Relaxed structures from a DFT study of Cl substituting for Si at the coincidence interface of B20 CoSi(001) with N-terminated TiN(111)

They can include metastable forms and reference structures, such as a clean host or a free molecule. Learned potentials proposed many of the starting structures, and made any amorphous part.

A periodic cell (ClCo72N60Si71Ti45), relaxed in r2SCAN with the first 54 atoms held:
249
Lattice="8.7644 0 0 -4.3822 13.1466 0 0.7467 -0.1852 22.2947" pbc="T T T"
Ti 0.09 1.75 17.892
Ti 5.977 6.956 17.897
Ti 0.124 12.297 17.925
Ti 6.015 1.684 18.019
Ti 1.597 4.384 18.033
Ti 4.493 4.379 17.973
Ti 3.064 6.923 18.027
Ti 3.074 1.722 18.06
Ti 7.395 4.309 18.058
Ti 0.034 7.047 18.051
Ti 1.582 9.596 18.06
Ti 4.477 9.56 18.067
Ti -1.312 9.662 18.142
Ti -2.784 12.291 18.069
Ti 3.059 12.15 18.187
N 5.948 5.239 18.941
N 3.077 0.031 19.008
N 5.958 -0.015 18.958
N 1.532 2.603 18.969
N 4.574 2.638 19.04
N 7.462 2.602 19.043
N 3.011 5.203 19.038
N 0.084 5.272 19.012
N 8.906 0.105 19.114
N 4.559 7.703 19.064
N -1.406 7.953 19.092
N 0.186 10.664 19.104
N 1.567 7.877 19.211
N 3.033 10.432 19.178
N -2.846 10.471 19.238
Co 2.188 0.262 20.638
Si 5.327 7.133 20.629
Co -2.133 9.058 20.647
Co 2.132 9.245 20.639
Co 6.234 0.248 20.744
Si 5.294 2.733 20.652
Si 1.304 2.799 20.677
Si 0.887 11.247 20.675
Si -0.209 4.94 20.756
Co 2.172 4.979 20.778
Co 6.237 5.01 20.767
Si 1.281 7.085 20.806
Si -3.098 11.272 20.809
Si 8.546 0.301 20.894
Co 7.627 2.656 21.034
Co 3.392 11.308 21.538
Si 4.17 0.264 21.617
Si -0.113 9.065 21.648
Si 4.188 4.735 21.657
Co -0.956 6.961 21.7
Si 4.215 9.076 21.666
Co 3.294 2.582 21.787
Co 3.347 6.999 21.851
Co -1.056 11.274 21.852
Co 0.278 1.767 0.3
Co 4.826 1.874 0.505
Si 5.759 4.08 0.536
Si 1.23 4.104 0.637
Co 0.413 6.204 0.63
Co 4.814 10.546 0.625
Co 0.455 10.61 0.635
Si 1.319 12.82 0.61
Si -3.14 12.871 0.634
Co 4.823 6.247 0.671
Si 5.693 8.433 0.672
Si 1.284 8.495 0.717
Si 7.018 1.87 1.281
Si 2.679 1.845 1.482
Co -0.846 3.958 1.536
Co 3.587 3.999 1.541
Si -1.691 6.205 1.454
Si 2.663 10.673 1.468
Co 3.54 12.78 1.524
Si 2.687 6.24 1.553
Co -0.824 8.383 1.574
Co 3.565 8.415 1.596
Si -1.686 10.616 1.572
Co -0.823 12.782 1.554
Co 1.339 0.547 2.789
Co 5.741 0.555 2.766
Si 0.466 2.657 2.801
Si 4.89 2.666 2.803
Co 1.346 4.904 2.8
Co 5.751 4.898 2.779
Co 1.353 9.331 2.842
Co 5.734 9.308 2.843
Si 0.49 7.06 2.87
Si 4.887 7.057 2.866
Si 0.494 11.469 2.876
Si 4.862 11.456 2.862
Si 7.861 0.499 3.64
Si 3.502 0.485 3.674
Co 2.617 2.709 3.685
Co 7.003 2.709 3.69
Si -0.882 4.858 3.653
Si 3.506 4.857 3.658
Co -1.746 7.108 3.72
Co 2.624 7.117 3.731
Si -0.878 9.258 3.712
Si 3.488 9.278 3.703
Co 2.632 11.506 3.727
Co -1.749 11.494 3.755
Co 0.428 1.81 4.951
Co 4.835 1.798 4.97
Si 1.305 4.045 5.005
Si 5.694 4.029 5.004
Co 0.444 6.197 4.99
Co 4.824 6.184 4.974
Si 5.705 8.44 5.048
Co 0.437 10.602 5.021
Co 4.814 10.586 5.024
Si -3.081 12.81 5.033
Si 1.311 8.454 5.064
Si 1.31 12.809 5.07
Si 2.692 1.841 5.824
Si 7.064 1.847 5.847
Si -1.679 6.245 5.837
Si 2.685 6.244 5.84
Co -0.831 3.994 5.879
Co 3.553 3.973 5.86
Co -0.809 8.404 5.934
Co 3.539 8.4 5.905
Si -1.664 10.639 5.934
Si 2.664 10.653 5.903
Co -0.81 12.744 5.942
Co 3.54 12.753 5.915
Co 1.39 0.537 7.094
Co 1.379 4.924 7.136
Co 5.768 4.891 7.113
Co 5.77 0.529 7.192
Si 4.877 2.635 7.231
Si 0.517 2.677 7.152
Si 4.887 7.053 7.151
Co 5.802 9.279 7.163
Co 1.355 9.36 7.186
Si 4.883 11.435 7.228
Si 0.515 7.101 7.261
Si 0.476 11.458 7.473
Si 3.489 4.811 7.987
Si -0.864 4.876 8.046
Co -1.728 7.048 8.03
Si 3.52 0.529 8.074
Si 7.901 0.473 8.066
Co 2.661 2.707 8.063
Co 7.02 2.765 8.079
Co 2.621 7.092 8.077
Si 3.428 9.185 8.065
Si -0.806 9.223 8.174
Co -1.702 11.476 8.242
Co 2.521 11.55 8.452
Co 0.44 1.934 9.195
Co 4.8 6.105 9.162
Co 4.773 10.415 9.247
Si 5.683 4.039 9.345
Co 0.519 6.159 9.312
Si 5.636 8.291 9.349
Co 4.879 1.838 9.438
Si 1.349 4.069 9.367
Cl -3.062 12.321 9.866
Co 0.288 10.429 9.98
Si 7.132 1.88 10.204
Si 2.737 6.03 10.224
Si 1.306 12.894 10.205
Si 2.397 1.967 10.348
Co -1.061 8.037 10.26
Co 3.621 8.116 10.251
Si 1.248 8.158 10.291
Si 2.727 10.269 10.341
Co -0.987 12.989 10.26
Co 3.667 12.976 10.315
Co 3.623 3.895 10.403
Co -0.679 4.082 10.384
Si 6.75 5.963 10.41
Si -1.986 10.119 10.455
N 7.363 2.663 11.8
N 3.02 5.255 11.83
N 1.627 2.475 11.935
N 4.481 2.717 11.887
N 8.858 -0.052 12.049
N 0.048 5.174 11.953
N 6.007 5.422 11.982
N 1.532 7.853 12.036
N 4.465 7.927 11.996
N -2.726 10.454 12.01
N 0.145 10.526 11.992
N 2.997 10.54 12.036
N 1.538 13.037 12.008
N 3.04 -0.007 12.081
N -1.351 7.885 12.1
Ti 7.426 0.859 12.928
Ti 4.489 0.982 12.865
Ti 0.141 3.48 12.894
Ti 3.023 3.521 12.977
Ti 5.923 3.581 12.98
Ti 1.506 6.089 13.012
Ti 4.507 6.209 12.994
Ti 3.052 8.747 13
Ti 0.091 8.817 12.988
Ti -1.299 11.425 13.025
Ti 4.509 11.398 13.041
Ti 1.567 0.826 13.086
Ti -1.316 6.169 13.125
Ti 5.946 8.735 13.089
Ti 1.548 11.393 13.123
N 5.949 1.762 14.228
N 4.484 4.407 14.242
N 0.092 1.732 14.279
N 3.057 1.752 14.283
N 1.561 4.344 14.254
N 7.423 4.354 14.268
N 0.132 6.996 14.34
N 3.008 7.002 14.292
N 5.945 7.02 14.327
N 4.484 9.638 14.332
N -2.808 12.234 14.329
N 3.045 12.255 14.315
N -1.334 9.641 14.355
N 1.566 9.623 14.362
N 0.115 12.248 14.356
Ti 7.413 2.644 15.445
Ti 3.039 -0.002 15.508
Ti 5.979 0.026 15.487
Ti 1.571 2.619 15.487
Ti 4.502 2.625 15.478
Ti 0.11 5.209 15.539
Ti 3.039 5.249 15.471
Ti 5.948 5.27 15.487
Ti -1.33 7.904 15.542
Ti 1.572 7.876 15.541
Ti 4.467 7.881 15.539
Ti 8.865 -0.052 15.557
Ti -2.804 10.505 15.574
Ti 0.107 10.49 15.574
Ti 3.05 10.491 15.589
N 1.591 0.862 16.731
N 4.504 0.906 16.709
N 7.419 0.868 16.694
N 0.105 3.499 16.691
N 3.028 3.493 16.702
N 5.965 3.492 16.677
N -1.324 6.127 16.713
N 1.559 6.126 16.739
N 4.475 6.103 16.71
N 3.029 8.727 16.803
N 0.109 8.779 16.799
N 5.963 8.773 16.767
N -1.358 11.389 16.768
N 1.608 11.387 16.751
N 4.495 11.367 16.819

A periodic cell (ClCo72N60Si71Ti45), relaxed in r2SCAN with the first 54 atoms held:
249
Lattice="8.7644 0 0 -4.3822 13.1466 0 0.7467 -0.1852 22.2947" pbc="T T T"
Ti 0.09 1.75 17.892
Ti 5.977 6.956 17.897
Ti 0.124 12.297 17.925
Ti 6.015 1.684 18.019
Ti 1.597 4.384 18.033
Ti 4.493 4.379 17.973
Ti 3.064 6.923 18.027
Ti 3.074 1.722 18.06
Ti 7.395 4.309 18.058
Ti 0.034 7.047 18.051
Ti 1.582 9.596 18.06
Ti 4.477 9.56 18.067
Ti -1.312 9.662 18.142
Ti -2.784 12.291 18.069
Ti 3.059 12.15 18.187
N 5.948 5.239 18.941
N 3.077 0.031 19.008
N 5.958 -0.015 18.958
N 1.532 2.603 18.969
N 4.574 2.638 19.04
N 7.462 2.602 19.043
N 3.011 5.203 19.038
N 0.084 5.272 19.012
N 8.906 0.105 19.114
N 4.559 7.703 19.064
N -1.406 7.953 19.092
N 0.186 10.664 19.104
N 1.567 7.877 19.211
N 3.033 10.432 19.178
N -2.846 10.471 19.238
Co 2.188 0.262 20.638
Si 5.327 7.133 20.629
Co -2.133 9.058 20.647
Co 2.132 9.245 20.639
Co 6.234 0.248 20.744
Si 5.294 2.733 20.652
Si 1.304 2.799 20.677
Si 0.887 11.247 20.675
Si -0.209 4.94 20.756
Co 2.172 4.979 20.778
Co 6.237 5.01 20.767
Si 1.281 7.085 20.806
Si -3.098 11.272 20.809
Si 8.546 0.301 20.894
Co 7.627 2.656 21.034
Co 3.392 11.308 21.538
Si 4.17 0.264 21.617
Si -0.113 9.065 21.648
Si 4.188 4.735 21.657
Co -0.956 6.961 21.7
Si 4.215 9.076 21.666
Co 3.294 2.582 21.787
Co 3.347 6.999 21.851
Co -1.056 11.274 21.852
Co 0.276 1.768 0.3
Co 4.824 1.874 0.507
Si 5.758 4.079 0.538
Si 1.229 4.102 0.638
Co 0.413 6.203 0.632
Co 4.814 10.546 0.625
Co 0.454 10.61 0.635
Si 1.317 12.82 0.61
Si -3.142 12.872 0.634
Co 4.822 6.246 0.673
Si 5.693 8.432 0.673
Si 1.283 8.493 0.717
Si 7.017 1.87 1.283
Si 2.676 1.846 1.484
Co -0.847 3.956 1.54
Co 3.585 3.998 1.544
Si -1.692 6.203 1.456
Si 2.662 10.673 1.467
Co 3.538 12.781 1.524
Si 2.686 6.239 1.554
Co -0.824 8.381 1.574
Co 3.565 8.413 1.597
Si -1.688 10.614 1.572
Co -0.827 12.783 1.555
Co 1.333 0.548 2.792
Co 5.737 0.555 2.766
Si 0.463 2.656 2.81
Si 4.887 2.666 2.807
Co 1.345 4.9 2.803
Co 5.75 4.898 2.783
Co 1.353 9.329 2.842
Co 5.732 9.307 2.844
Si 0.489 7.056 2.872
Si 4.887 7.055 2.872
Si 0.489 11.468 2.871
Si 4.859 11.457 2.859
Si 7.858 0.499 3.643
Si 3.493 0.486 3.675
Co 2.613 2.707 3.692
Co 7.001 2.704 3.694
Si -0.883 4.858 3.656
Si 3.506 4.858 3.663
Co -1.747 7.104 3.725
Co 2.628 7.113 3.732
Si -0.882 9.252 3.71
Si 3.489 9.275 3.704
Co 2.626 11.51 3.724
Co -1.756 11.497 3.753
Co 0.435 1.797 4.971
Co 4.823 1.794 4.972
Si 1.307 4.046 5.009
Si 5.692 4.028 5.007
Co 0.447 6.195 4.994
Co 4.828 6.184 4.985
Co 0.429 10.597 5.015
Co 4.803 10.599 5.015
Si -3.089 12.809 5.046
Si 1.309 8.443 5.056
Si 5.707 8.444 5.057
Si 1.296 12.806 5.061
Si 2.684 1.833 5.841
Si 7.056 1.841 5.848
Si -1.675 6.24 5.849
Co -0.834 3.988 5.873
Co 3.554 3.97 5.862
Si 2.697 6.251 5.853
Co -0.816 8.396 5.937
Co 3.557 8.409 5.914
Si -1.679 10.632 5.909
Si 2.66 10.649 5.887
Co -0.831 12.748 5.942
Co 3.529 12.747 5.931
Si 0.513 2.688 7.145
Co 1.385 4.918 7.141
Co 5.768 4.876 7.119
Co 5.803 9.325 7.149
Co 1.365 0.515 7.169
Co 5.74 0.52 7.177
Si 4.869 2.631 7.232
Si 4.92 7.067 7.182
Co 1.35 9.348 7.151
Si 0.52 7.094 7.272
Si 4.869 11.448 7.254
Si 0.459 11.436 7.417
Si 3.495 4.811 7.986
Si -0.858 4.86 8.043
Co -1.698 7.009 8.029
Si 7.813 0.441 8.089
Si 3.521 0.498 8.09
Co 2.661 2.706 8.067
Co 7.016 2.751 8.085
Co 2.647 7.104 8.072
Si 3.388 9.234 8.059
Si -0.769 9.214 8.187
Co -1.726 11.446 8.206
Co 2.475 11.537 8.432
Co 0.397 1.86 9.165
Co 4.792 6.068 9.178
Co 0.532 6.141 9.326
Co 4.73 10.556 9.282
Co 4.859 1.812 9.441
Si 5.659 4.014 9.352
Si 1.365 4.05 9.373
Si -3.141 12.905 9.403
Cl 5.655 8.628 9.752
Co 0.29 10.505 9.999
Si 7.12 1.856 10.215
Si 2.733 6.032 10.219
Co -0.976 8.021 10.22
Co 3.607 8.164 10.216
Si 1.235 12.847 10.153
Si 1.278 8.143 10.333
Co -1.071 12.948 10.274
Si 2.329 1.912 10.36
Co 3.587 3.862 10.412
Co -0.649 4.027 10.372
Si 6.823 5.902 10.382
Si 2.677 10.346 10.358
Co 3.639 12.874 10.396
Si -1.955 10.869 10.453
N 7.375 2.649 11.797
N 3.022 5.248 11.822
N 1.631 2.47 11.941
N 4.484 2.707 11.879
N 0.046 5.168 11.941
N 1.601 13.026 11.931
N 8.915 -0.045 12.021
N 6.016 5.417 11.961
N 4.411 7.907 12.037
N -2.729 10.525 11.979
N 0.13 10.543 12
N 3.042 -0.019 12.103
N -1.364 7.901 12.069
N 1.52 7.852 12.078
N 2.97 10.509 12.057
Ti 4.506 0.975 12.84
Ti 0.142 3.478 12.891
Ti 7.436 0.848 12.961
Ti 3.034 3.514 12.987
Ti 5.933 3.562 12.977
Ti 1.505 6.087 13.011
Ti 4.517 6.203 12.977
Ti 3.035 8.739 13.048
Ti 0.065 8.83 12.954
Ti 5.947 8.751 13.039
Ti 4.511 11.416 12.98
Ti 1.578 0.828 13.101
Ti -1.321 6.172 13.113
Ti -1.304 11.432 13.116
Ti 1.538 11.385 13.138
N 5.956 1.76 14.219
N 4.488 4.406 14.24
N 0.1 1.731 14.282
N 3.07 1.75 14.281
N 1.561 4.342 14.253
N 7.426 4.355 14.263
N 0.126 6.991 14.341
N 3.004 6.993 14.303
N 5.944 7.029 14.31
N -1.343 9.64 14.345
N 4.489 9.644 14.33
N -2.819 12.235 14.342
N 3.052 12.257 14.304
N 1.556 9.621 14.369
N 0.128 12.266 14.356
Ti 7.42 2.646 15.443
Ti 3.052 0.004 15.517
Ti 5.976 0.03 15.48
Ti 1.575 2.62 15.486
Ti 4.513 2.619 15.471
Ti 0.107 5.209 15.539
Ti 3.04 5.25 15.474
Ti 5.947 5.266 15.48
Ti -1.336 7.911 15.529
Ti 1.562 7.877 15.55
Ti 4.469 7.871 15.539
Ti 8.869 -0.061 15.558
Ti -2.813 10.497 15.575
Ti 0.109 10.485 15.578
Ti 3.051 10.501 15.584
N 1.59 0.861 16.734
N 4.507 0.907 16.713
N 7.422 0.869 16.692
N 0.107 3.498 16.691
N 3.032 3.49 16.702
N 5.969 3.494 16.675
N -1.326 6.128 16.708
N 1.558 6.124 16.739
N 4.477 6.102 16.71
N 3.029 8.727 16.8
N 0.104 8.778 16.802
N 5.962 8.772 16.765
N -1.361 11.389 16.77
N 1.609 11.387 16.751
N 4.494 11.366 16.822

A periodic cell (ClCo72N60Si71Ti45), relaxed in r2SCAN with the first 54 atoms held:
249
Lattice="8.7644 0 0 -4.3822 13.1466 0 0.7467 -0.1852 22.2947" pbc="T T T"
Ti 0.09 1.75 17.892
Ti 5.977 6.956 17.897
Ti 0.124 12.297 17.925
Ti 6.015 1.684 18.019
Ti 1.597 4.384 18.033
Ti 4.493 4.379 17.973
Ti 3.064 6.923 18.027
Ti 3.074 1.722 18.06
Ti 7.395 4.309 18.058
Ti 0.034 7.047 18.051
Ti 1.582 9.596 18.06
Ti 4.477 9.56 18.067
Ti -1.312 9.662 18.142
Ti -2.784 12.291 18.069
Ti 3.059 12.15 18.187
N 5.948 5.239 18.941
N 3.077 0.031 19.008
N 5.958 -0.015 18.958
N 1.532 2.603 18.969
N 4.574 2.638 19.04
N 7.462 2.602 19.043
N 3.011 5.203 19.038
N 0.084 5.272 19.012
N 8.906 0.105 19.114
N 4.559 7.703 19.064
N -1.406 7.953 19.092
N 0.186 10.664 19.104
N 1.567 7.877 19.211
N 3.033 10.432 19.178
N -2.846 10.471 19.238
Co 2.188 0.262 20.638
Si 5.327 7.133 20.629
Co -2.133 9.058 20.647
Co 2.132 9.245 20.639
Co 6.234 0.248 20.744
Si 5.294 2.733 20.652
Si 1.304 2.799 20.677
Si 0.887 11.247 20.675
Si -0.209 4.94 20.756
Co 2.172 4.979 20.778
Co 6.237 5.01 20.767
Si 1.281 7.085 20.806
Si -3.098 11.272 20.809
Si 8.546 0.301 20.894
Co 7.627 2.656 21.034
Co 3.392 11.308 21.538
Si 4.17 0.264 21.617
Si -0.113 9.065 21.648
Si 4.188 4.735 21.657
Co -0.956 6.961 21.7
Si 4.215 9.076 21.666
Co 3.294 2.582 21.787
Co 3.347 6.999 21.851
Co -1.056 11.274 21.852
Co 0.274 1.766 0.3
Co 4.822 1.872 0.508
Si 5.755 4.077 0.537
Si 1.226 4.101 0.637
Co 0.41 6.202 0.631
Co 4.811 10.546 0.626
Co 0.452 10.609 0.636
Si 1.315 12.819 0.611
Si -3.144 12.87 0.635
Co 4.819 6.245 0.674
Si 5.689 8.431 0.673
Si 1.281 8.493 0.718
Si 7.014 1.866 1.285
Si 2.672 1.842 1.484
Co -0.85 3.953 1.537
Co 3.582 3.996 1.543
Si -1.697 6.202 1.454
Si 2.658 10.671 1.47
Co 3.535 12.777 1.526
Si 2.681 6.237 1.555
Co -0.829 8.381 1.574
Co 3.559 8.413 1.597
Si -1.693 10.612 1.573
Co -0.83 12.78 1.556
Co 1.33 0.543 2.794
Co 5.732 0.55 2.769
Si 0.459 2.651 2.81
Si 4.882 2.661 2.808
Co 1.339 4.899 2.801
Co 5.742 4.896 2.781
Co 1.346 9.326 2.845
Co 5.724 9.305 2.845
Si 0.483 7.057 2.87
Si 4.877 7.053 2.869
Si 0.484 11.464 2.877
Si 4.852 11.453 2.864
Si 7.853 0.493 3.645
Si 3.489 0.481 3.68
Co 2.609 2.697 3.693
Co 6.998 2.7 3.693
Si -0.892 4.855 3.65
Si 3.497 4.851 3.662
Co -1.759 7.107 3.72
Co 2.617 7.114 3.735
Si -0.889 9.249 3.714
Si 3.477 9.271 3.707
Co 2.621 11.502 3.732
Co -1.762 11.49 3.754
Co 0.432 1.79 4.971
Co 4.82 1.792 4.977
Si 1.298 4.039 4.999
Si 5.685 4.024 5.002
Co 0.419 6.201 4.984
Co 4.81 6.184 4.982
Co 0.426 10.59 5.022
Co 4.794 10.583 5.023
Si -3.092 12.8 5.045
Si 1.296 8.442 5.073
Si 5.687 8.436 5.054
Si 1.292 12.801 5.066
Si 7.058 1.839 5.848
Si -1.701 6.247 5.838
Si 2.675 6.245 5.849
Si 2.685 1.826 5.858
Co -0.838 3.99 5.868
Co 3.549 3.963 5.858
Co -0.828 8.394 5.946
Co 3.526 8.392 5.925
Si -1.689 10.625 5.912
Si 2.647 10.64 5.908
Co -0.831 12.736 5.941
Co 3.521 12.744 5.924
Co 1.377 4.93 7.075
Co 5.752 4.882 7.112
Co 1.364 0.491 7.159
Co 5.752 0.519 7.184
Si 4.864 2.631 7.24
Si 0.529 2.676 7.151
Si 4.867 7.058 7.174
Co 1.346 9.338 7.196
Co 5.769 9.298 7.174
Si 4.858 11.444 7.237
Si 0.498 7.08 7.285
Si 0.456 11.432 7.435
Si 3.487 4.796 7.987
Si -0.906 4.897 7.994
Co -1.759 7.068 8.037
Si 7.837 0.431 8.091
Si 3.504 0.462 8.094
Co 2.667 2.698 8.064
Co 7.047 2.742 8.078
Si 3.423 9.193 8.094
Co 2.59 7.074 8.151
Si -0.814 9.227 8.184
Co -1.748 11.415 8.19
Co 2.484 11.532 8.418
Co 0.435 1.81 9.189
Co 4.803 6.087 9.169
Co 4.754 10.534 9.238
Co 4.828 1.786 9.384
Si 5.744 4.026 9.361
Co 0.453 6.129 9.351
Si 5.66 8.389 9.367
Si -3.13 12.834 9.406
Cl 1.222 4.112 9.772
Co 0.347 10.453 9.987
Si 7.097 1.824 10.208
Si 1.248 12.835 10.152
Si 2.865 6.104 10.287
Co -1.06 8.121 10.255
Si 1.263 8.172 10.266
Co 3.658 8.176 10.255
Co -1.063 12.781 10.272
Si 2.484 1.787 10.353
Co -0.822 4.106 10.384
Si 6.724 6.039 10.417
Si 2.767 10.338 10.356
Si -2.008 10.406 10.374
Co 3.652 12.844 10.387
Co 3.909 3.858 10.568
N 7.364 2.639 11.787
N 3.026 5.271 11.841
N 1.674 2.439 11.884
N 4.485 2.648 11.934
N 1.585 13.028 11.94
N 8.913 -0.051 12.015
N 0.017 5.199 12.008
N 6.006 5.463 11.988
N 1.539 7.851 12.021
N 4.466 7.937 12.005
N -2.739 10.491 11.987
N 0.167 10.528 11.982
N 3.055 0.01 12.052
N -1.357 7.888 12.088
N 2.99 10.525 12.066
Ti 4.52 0.967 12.95
Ti 0.144 3.483 12.88
Ti 5.932 3.59 12.935
Ti 7.441 0.834 12.951
Ti 3.029 3.507 13.007
Ti 1.497 6.098 13.016
Ti 4.506 6.224 13.018
Ti 3.046 8.748 13.017
Ti 0.088 8.826 12.958
Ti 4.531 11.41 12.988
Ti -1.29 11.452 12.977
Ti 1.583 0.836 13.081
Ti 5.951 8.76 13.064
Ti 1.558 11.387 13.138
Ti -1.324 6.186 13.156
N 5.968 1.766 14.233
N 1.559 4.342 14.248
N 4.491 4.407 14.24
N 0.104 1.734 14.267
N 3.063 1.752 14.288
N 7.422 4.348 14.265
N 0.135 7.007 14.345
N 3.006 7.009 14.3
N 5.942 7.039 14.332
N -1.333 9.646 14.345
N 4.493 9.642 14.333
N -2.8 12.229 14.323
N 0.119 12.262 14.337
N 3.056 12.26 14.304
N 1.565 9.624 14.362
Ti 7.416 2.642 15.433
Ti 3.048 -0.001 15.509
Ti 5.985 0.018 15.498
Ti 1.578 2.613 15.481
Ti 4.509 2.625 15.482
Ti 0.118 5.208 15.543
Ti 3.034 5.252 15.474
Ti 5.944 5.263 15.486
Ti -1.332 7.907 15.543
Ti 1.57 7.885 15.542
Ti 4.476 7.881 15.548
Ti 8.868 -0.049 15.552
Ti -2.8 10.506 15.565
Ti 0.106 10.499 15.557
Ti 3.057 10.506 15.581
N 1.593 0.861 16.73
N 4.507 0.906 16.712
N 7.425 0.867 16.694
N 0.106 3.498 16.689
N 3.032 3.493 16.703
N 5.972 3.493 16.679
N -1.324 6.128 16.713
N 1.559 6.129 16.742
N 4.476 6.104 16.712
N 1.61 11.388 16.749
N 3.029 8.733 16.8
N 0.108 8.785 16.797
N 5.965 8.779 16.767
N -1.357 11.39 16.765
N 4.5 11.369 16.816
